Relaxed structures: P4/nmm WO3(001) on Fddd BaAu2P4(001)

3 cells of WO3(001) on 3 of BaAu2P4(001), with [100] along [110]; the film is strained by +4.5% and −1.4% in the plane and −1.9% along its normal. The learned potential PET-MAD placed the film on the substrate, for up to three pairs of terminations. DFT then relaxed up to 6 Å on each side of the interface, with the rest of the substrate held and the rest of the film rigid, and the same atoms of each slab alone.

The interface (30 Au, 15 Ba, 108 O, 60 P and 36 W atoms), relaxed in r2SCAN+rVV10:
249
Lattice="5.5135 0 0 -0.5301 15.772 0 0 0 64" pbc="T T F"
Au 1.675 5.246 6.735
Au 3.336 10.503 6.735
Au -0.517 15.761 6.735
P 5.386 2.303 6.94
P 1.831 2.925 6.917
P 1.534 7.561 6.94
P 3.492 8.183 6.917
P 3.195 12.818 6.94
P -0.36 13.44 6.917
Ba 4.431 5.254 8.529
Ba 0.578 10.511 8.529
Ba 2.239 15.769 8.529
P 0.238 1.708 10.283
P 1.428 3.551 10.283
P 1.899 6.966 10.283
P 3.09 8.809 10.283
P 3.561 12.223 10.283
P 4.751 14.066 10.283
Au 3.59 2.629 10.432
Au -0.262 7.886 10.432
Au 1.399 13.144 10.432
Au 2.757 0 12.139
Au 4.418 5.257 12.139
Au 0.566 10.515 12.139
P 0.591 0.924 12.319
P 1.07 4.333 12.319
P 2.252 6.182 12.319
P 2.731 9.591 12.319
P 3.913 11.439 12.319
P 4.393 14.848 12.319
Ba 3.587 2.629 14.031
Ba -0.265 7.886 14.031
Ba 1.396 13.143 14.031
P 1.059 0.285 15.742
P 0.602 4.972 15.742
P 2.72 5.542 15.742
P 2.263 10.23 15.742
P 4.381 10.8 15.742
P 3.924 15.487 15.742
Au 0.831 2.629 15.923
Au 2.492 7.886 15.923
Au 4.153 13.143 15.923
Au 3.587 2.629 17.604
Au -0.265 7.886 17.604
Au 1.396 13.143 17.604
P 3.816 0.285 17.785
P 3.359 4.972 17.785
P -0.036 5.542 17.785
P 5.02 10.23 17.785
P 1.625 10.8 17.785
P 1.167 15.487 17.785
Ba 0.831 2.629 19.496
Ba 2.492 7.886 19.496
Ba 4.153 13.143 19.496
P 3.348 0.924 21.207
P 3.827 4.333 21.207
P 5.009 6.182 21.207
P -0.025 9.591 21.207
P 1.156 11.439 21.207
P 1.636 14.848 21.207
Au 0 0 21.388
Au 1.661 5.257 21.388
Au 3.322 10.515 21.388
Au 0.831 2.629 23.07
Au 2.492 7.886 23.07
Au 4.153 13.143 23.07
P 2.996 1.705 23.25
P 4.178 3.553 23.25
P 4.657 6.962 23.25
P 0.326 8.81 23.25
P 0.805 12.219 23.25
P 1.987 14.067 23.25
Ba 0 0 24.962
Ba 1.661 5.257 24.962
Ba 3.322 10.515 24.962
P 2.528 2.344 26.673
P 4.647 2.914 26.673
P 4.189 7.601 26.673
P 0.794 8.171 26.673
P 0.337 12.858 26.673
P 2.455 13.428 26.673
Au 2.757 0 26.854
Au 4.418 5.257 26.854
Au 0.565 10.515 26.854
Au 1.623 5.241 28.432
Au 5.439 0.032 28.588
Au 3.355 10.403 28.597
P 3.038 12.707 28.634
P 5.313 2.335 28.71
P 1.911 2.91 28.711
P 1.424 7.573 28.696
P -0.45 13.507 28.698
P 3.552 8.08 28.754
Ba 4.379 5.007 30.189
P 0.051 13.264 30.913
Au 2.304 12.581 31.025
Ba 1.098 9.439 31.476
P 0.367 2.325 31.888
P 1.864 5.878 32.018
P 4.338 11.937 32.038
Au 5.234 6.644 32.689
Au 3.804 2.921 32.823
P 1.628 3.766 32.875
P 3.071 7.179 33.323
Ba 3.083 15.079 33.346
O 0.337 14.924 33.802
O 0.536 9.689 33.938
O 0.831 4.234 34.169
O 2.359 0.535 35.455
O 1.956 13.701 35.539
W 0.264 14.973 35.563
O 5.015 0.477 35.697
W 0.376 9.741 35.667
O 4.57 13.578 35.69
O 4.765 3.056 35.834
O 4.612 5.74 35.843
O 4.543 8.415 35.792
O 4.433 11.037 35.757
O 1.734 11.126 35.879
W 0.465 4.591 35.981
O 1.811 5.837 35.971
O 1.818 8.453 35.953
W 3.153 7.209 36.079
W 3.106 12.306 36.136
W 3.364 1.93 36.173
O 2.064 3.121 36.161
O 0.397 14.921 37.717
O 0.533 4.437 37.838
O 3.32 7.04 37.847
O 0.414 9.713 37.789
O 3.511 1.621 37.882
O 3.126 12.415 37.866
W 0.428 14.804 39.529
W 0.587 9.541 39.565
O 2.063 3.09 39.728
W 0.77 4.293 39.688
O 1.886 8.347 39.728
O 1.709 13.604 39.728
O 4.892 0.447 39.779
O 2.119 0.493 39.761
O 4.808 3.113 39.759
O 1.943 5.75 39.761
O 4.715 5.704 39.779
O 4.631 8.371 39.759
O 1.766 11.007 39.761
O 4.538 10.961 39.779
O 4.455 13.628 39.759
W 3.617 1.655 39.94
W 3.44 6.913 39.94
W 3.263 12.17 39.94
O 0.65 4.393 41.63
O 0.473 9.651 41.63
O 0.297 14.908 41.63
O 3.505 1.77 41.717
O 3.328 7.028 41.717
O 3.151 12.285 41.717
W 0.774 4.284 43.409
W 0.597 9.541 43.409
W 0.42 14.799 43.409
O 4.892 0.447 43.625
O 2.119 0.493 43.607
O 2.063 3.09 43.574
O 4.808 3.113 43.605
O 1.943 5.75 43.607
O 4.715 5.704 43.625
O 1.886 8.347 43.574
O 4.631 8.371 43.605
O 1.766 11.007 43.607
O 4.538 10.961 43.625
O 1.709 13.604 43.574
O 4.455 13.628 43.605
W 3.617 1.655 43.786
W 3.44 6.913 43.786
W 3.263 12.17 43.786
O 0.65 4.393 45.476
O 0.473 9.651 45.476
O 0.297 14.908 45.476
O 3.505 1.77 45.563
O 3.328 7.028 45.563
O 3.151 12.285 45.563
W 0.774 4.284 47.254
W 0.597 9.541 47.254
W 0.42 14.799 47.254
O 2.063 3.09 47.42
O 1.886 8.347 47.42
O 1.709 13.604 47.42
O 4.892 0.447 47.47
O 2.119 0.493 47.453
O 4.808 3.113 47.451
O 1.943 5.75 47.453
O 4.715 5.704 47.47
O 4.631 8.371 47.451
O 1.766 11.007 47.453
O 4.538 10.961 47.47
O 4.455 13.628 47.451
W 3.617 1.655 47.631
W 3.44 6.913 47.631
W 3.263 12.17 47.631
O 0.65 4.393 49.322
O 0.473 9.651 49.322
O 0.297 14.908 49.322
O 3.505 1.77 49.408
O 3.328 7.028 49.408
O 3.151 12.285 49.408
W 0.774 4.284 51.1
W 0.597 9.541 51.1
W 0.42 14.799 51.1
O 4.892 0.447 51.316
O 2.119 0.493 51.298
O 2.063 3.09 51.265
O 4.808 3.113 51.296
O 1.943 5.75 51.298
O 4.715 5.704 51.316
O 1.886 8.347 51.265
O 4.631 8.371 51.296
O 1.766 11.007 51.298
O 4.538 10.961 51.316
O 1.709 13.604 51.265
O 4.455 13.628 51.296
W 3.617 1.655 51.477
W 3.44 6.913 51.477
W 3.263 12.17 51.477
O 3.485 1.776 53.249
O 0.635 4.417 53.182
O 3.308 7.033 53.249
O 0.458 9.674 53.182
O 3.131 12.291 53.249
O 0.281 14.932 53.182
W 0.712 4.351 54.908
W 0.535 9.608 54.908
W 0.359 14.865 54.908
O 1.992 3.147 55.234
O 1.815 8.405 55.234
O 1.638 13.662 55.234
O 2.044 0.501 55.307
O 4.891 0.452 55.317
O 4.816 3.163 55.303
O 4.714 5.709 55.317
O 1.867 5.758 55.307
O 4.639 8.421 55.303
O 1.69 11.016 55.307
O 4.538 10.966 55.317
O 4.462 13.678 55.303
W 3.578 1.702 55.508
W 3.402 6.959 55.508
W 3.225 12.216 55.508
O 3.46 1.805 57.19
O 3.284 7.062 57.19
O 3.107 12.319 57.19

The strained slab of P4/nmm WO3(001) alone (108 O and 36 W atoms), relaxed in r2SCAN+rVV10:
144
Lattice="5.5135 0 0 -0.5301 15.772 0 0 0 38.4" pbc="T T F"
O 0.541 4.51 7.557
O 0.365 9.763 7.558
O 0.188 15.017 7.557
W 0.652 4.391 9.237
W 0.476 9.649 9.237
W 0.298 14.906 9.237
O 1.979 3.151 9.419
O 4.645 3.192 9.447
O 1.8 8.407 9.42
O 4.467 8.449 9.449
O 1.622 13.663 9.422
O 4.29 13.707 9.449
O 2.064 0.607 9.461
O 4.761 0.581 9.53
O 4.585 5.838 9.532
O 1.887 5.864 9.466
O 1.709 11.122 9.463
O 4.407 11.096 9.53
W 3.476 1.784 9.845
W 3.3 7.041 9.848
W 3.123 12.299 9.847
O 0.569 4.464 11.486
O 0.392 9.724 11.486
O 0.215 14.983 11.487
O 3.411 1.852 11.578
O 3.235 7.11 11.58
O 3.058 12.365 11.58
W 0.697 4.355 13.249
W 0.52 9.612 13.249
W 0.343 14.869 13.249
O 4.816 0.515 13.507
O 2.043 0.561 13.489
O 1.987 3.158 13.456
O 4.732 3.181 13.487
O 1.867 5.818 13.489
O 4.639 5.772 13.507
O 1.81 8.415 13.456
O 4.555 8.439 13.487
O 4.462 11.029 13.507
O 1.69 11.075 13.489
O 1.633 13.672 13.456
O 4.379 13.696 13.487
W 3.541 1.724 13.668
W 3.364 6.981 13.668
W 3.187 12.238 13.668
O 3.429 1.838 15.445
O 0.574 4.461 15.358
O 3.252 7.096 15.445
O 0.397 9.719 15.358
O 3.075 12.353 15.445
O 0.221 14.976 15.358
W 0.698 4.352 17.136
W 0.521 9.609 17.136
W 0.344 14.867 17.136
O 2.043 0.561 17.335
O 1.987 3.158 17.302
O 4.732 3.181 17.333
O 1.867 5.818 17.335
O 1.81 8.415 17.302
O 4.555 8.439 17.333
O 1.69 11.075 17.335
O 1.633 13.672 17.302
O 4.379 13.696 17.333
O 4.816 0.515 17.352
O 4.639 5.772 17.352
O 4.462 11.029 17.352
W 3.541 1.724 17.513
W 3.364 6.981 17.513
W 3.187 12.238 17.513
O 0.574 4.461 19.204
O 0.397 9.719 19.204
O 0.221 14.976 19.204
O 3.429 1.838 19.291
O 3.252 7.096 19.291
O 3.075 12.353 19.291
W 0.698 4.352 20.982
W 0.521 9.609 20.982
W 0.344 14.867 20.982
O 1.987 3.158 21.147
O 1.81 8.415 21.147
O 1.633 13.672 21.147
O 4.816 0.515 21.198
O 2.043 0.561 21.18
O 4.732 3.181 21.178
O 1.867 5.818 21.18
O 4.639 5.772 21.198
O 4.555 8.439 21.178
O 4.462 11.029 21.198
O 1.69 11.075 21.18
O 4.379 13.696 21.178
W 3.541 1.724 21.359
W 3.364 6.981 21.359
W 3.187 12.238 21.359
O 0.574 4.461 23.05
O 0.397 9.719 23.05
O 0.221 14.976 23.05
O 3.429 1.838 23.136
O 3.252 7.096 23.136
O 3.075 12.353 23.136
W 0.698 4.352 24.828
W 0.521 9.609 24.828
W 0.344 14.867 24.828
O 4.816 0.515 25.044
O 2.043 0.561 25.026
O 1.987 3.158 24.993
O 4.732 3.181 25.024
O 1.867 5.818 25.026
O 4.639 5.772 25.044
O 1.81 8.415 24.993
O 4.555 8.439 25.024
O 4.462 11.029 25.044
O 1.69 11.075 25.026
O 1.633 13.672 24.993
O 4.379 13.696 25.024
W 3.541 1.724 25.205
W 3.364 6.981 25.205
W 3.187 12.238 25.205
O 0.559 4.485 26.91
O 0.382 9.742 26.91
O 0.205 15 26.91
O 3.409 1.844 26.977
O 3.232 7.101 26.977
O 3.055 12.359 26.977
W 0.636 4.419 28.636
W 0.459 9.676 28.636
W 0.283 14.933 28.636
O 4.815 0.52 29.045
O 1.968 0.569 29.035
O 1.916 3.216 28.962
O 4.74 3.231 29.031
O 1.791 5.827 29.035
O 4.638 5.777 29.045
O 1.739 8.473 28.962
O 4.563 8.489 29.031
O 4.462 11.034 29.045
O 1.614 11.084 29.035
O 1.562 13.73 28.962
O 4.386 13.746 29.031
W 3.502 1.77 29.236
W 3.326 7.027 29.236
W 3.149 12.284 29.236
O 3.384 1.873 30.918
O 3.208 7.13 30.918
O 3.031 12.387 30.918
